Relaxed structures: K2MgGeS4

In K2MgGeS4, one Ge atom in 4 was replaced by Si or In. All runs used one cell of 32 atoms, in which the atoms and the lattice relaxed.

K2MgGeS4 (C2), relaxed in PBEsol:
{"group": "C2", "cell": {"a": 9.668, "b": 8.327, "c": 7.018, "beta": 133.19}, "sites": [["Ge", "2b", 0, 0.7769, 0.5], ["K", "2a", 0, 0.9877, 0], ["K", "2b", 0, 0.2651, 0.5], ["Mg", "2a", 0, 0.5159, 0], ["S", "4c", 0.1558, 0.6435, 0.8742], ["S", "4c", 0.2232, 0.922, 0.5662]]}

Si substituting for Ge in K2MgGeS4 (C2), 1 in 4, relaxed in PBEsol:
32
Lattice="-9.6784 0 -0.0145 -0.0381 0 -10.1796 4.8201 -8.312 -5.0825" pbc="T T T"
S -4.239 -4.859 -13.061
K 2.372 -6.1 -12.721
Si -2.467 -6.012 -12.728
S -0.695 -4.859 -12.395
S -2.763 -7.095 -10.902
S -7.617 -2.975 -10.83
Mg -4.861 -8.162 -10.207
K -4.887 -4.244 -10.195
Mg -0.057 -4.028 -10.199
K -0.025 -0.051 -10.186
S 2.697 -7.122 -9.544
S -2.166 -2.98 -9.549
S 0.545 -4.815 -7.98
S -4.29 -0.658 -7.964
K -2.448 -6.098 -7.638
Ge 2.391 -6.012 -7.631
K -7.287 -1.943 -7.646
Ge -2.448 -1.863 -7.638
S -5.442 -4.815 -7.296
S -0.606 -0.658 -7.312
S 2.085 -7.122 -5.718
S -2.731 -2.98 -5.728
Mg -0.036 -8.162 -5.07
K -0.009 -4.244 -5.081
Mg -4.839 -4.028 -5.077
K -4.872 -0.051 -5.091
S -6.957 -2.975 -4.461
S -2.133 -7.095 -4.375
S -9.108 -0.653 -2.909
Ge -7.268 -1.857 -2.556
K -2.429 -1.953 -2.549
S -5.429 -0.653 -2.203

Si substituting for Ge in K2MgGeS4 (C2), 1 in 4, relaxed in r2SCAN:
32
Lattice="-9.8809 0 0.0025 -0.0212 0 -10.0741 4.9298 -8.4015 -5.0383" pbc="T T T"
S -4.279 -4.972 -12.94
Si -2.497 -6.1 -12.592
K 2.444 -6.134 -12.593
S -0.714 -4.972 -12.244
S -2.831 -7.202 -10.788
S -7.782 -3.038 -10.712
K -0.036 -8.287 -10.066
Mg -4.946 -8.222 -10.095
K -4.972 -4.154 -10.086
Mg -0.043 -4.034 -10.091
S 2.796 -7.23 -9.444
S -2.174 -3.043 -9.438
S 0.594 -4.935 -7.915
S -4.343 -0.728 -7.885
K -2.486 -6.137 -7.555
Ge 2.454 -6.099 -7.556
K -7.427 -1.936 -7.554
Ge -2.486 -1.903 -7.555
S -5.566 -4.935 -7.195
S -0.63 -0.728 -7.225
S 2.112 -7.23 -5.669
S -2.798 -3.043 -5.671
K -4.936 -8.287 -5.044
Mg -0.026 -8.222 -5.015
K 0 -4.154 -5.024
Mg -4.93 -4.034 -5.019
S -7.071 -3.038 -4.395
S -2.142 -7.202 -4.322
S -9.268 -0.724 -2.879
Ge -7.416 -1.898 -2.517
K -2.476 -1.943 -2.518
S -5.564 -0.724 -2.155

In substituting for Ge in K2MgGeS4 (C2), 1 in 4, spin-polarized, relaxed in PBEsol:
32
Lattice="-9.7771 0 -0.0091 -0.0325 0 -10.264 4.8723 -8.3142 -5.1275" pbc="T T T"
K -4.89 -8.245 -15.35
K 2.404 -6.186 -12.828
In -2.485 -6.043 -12.832
S -0.402 -4.83 -12.402
S -7.605 -2.919 -10.886
S -2.883 -7.086 -10.662
K -0.079 -8.245 -10.315
K -4.882 -4.319 -10.306
Mg -4.961 -8.223 -10.206
Mg 0.031 -3.964 -10.216
S 2.697 -7.169 -9.589
S -2.142 -2.978 -9.609
S -4.323 -0.676 -8.073
S 0.587 -4.802 -8.007
K -2.469 -6.021 -7.7
Ge 2.42 -6.027 -7.696
K -7.357 -1.991 -7.705
Ge -2.469 -1.865 -7.7
S -5.524 -4.802 -7.393
S -0.615 -0.676 -7.328
S 2.142 -7.169 -5.802
S -2.795 -2.978 -5.791
Mg 0.023 -8.223 -5.194
Mg -4.968 -3.964 -5.185
K -0.055 -4.319 -5.094
S -2.055 -7.086 -4.739
S -7.109 -2.919 -4.523
S -4.535 -4.83 -2.998
S -9.225 -0.697 -2.844
K -2.452 -1.977 -2.568
Ge -7.341 -1.854 -2.573
S -5.457 -0.697 -2.302
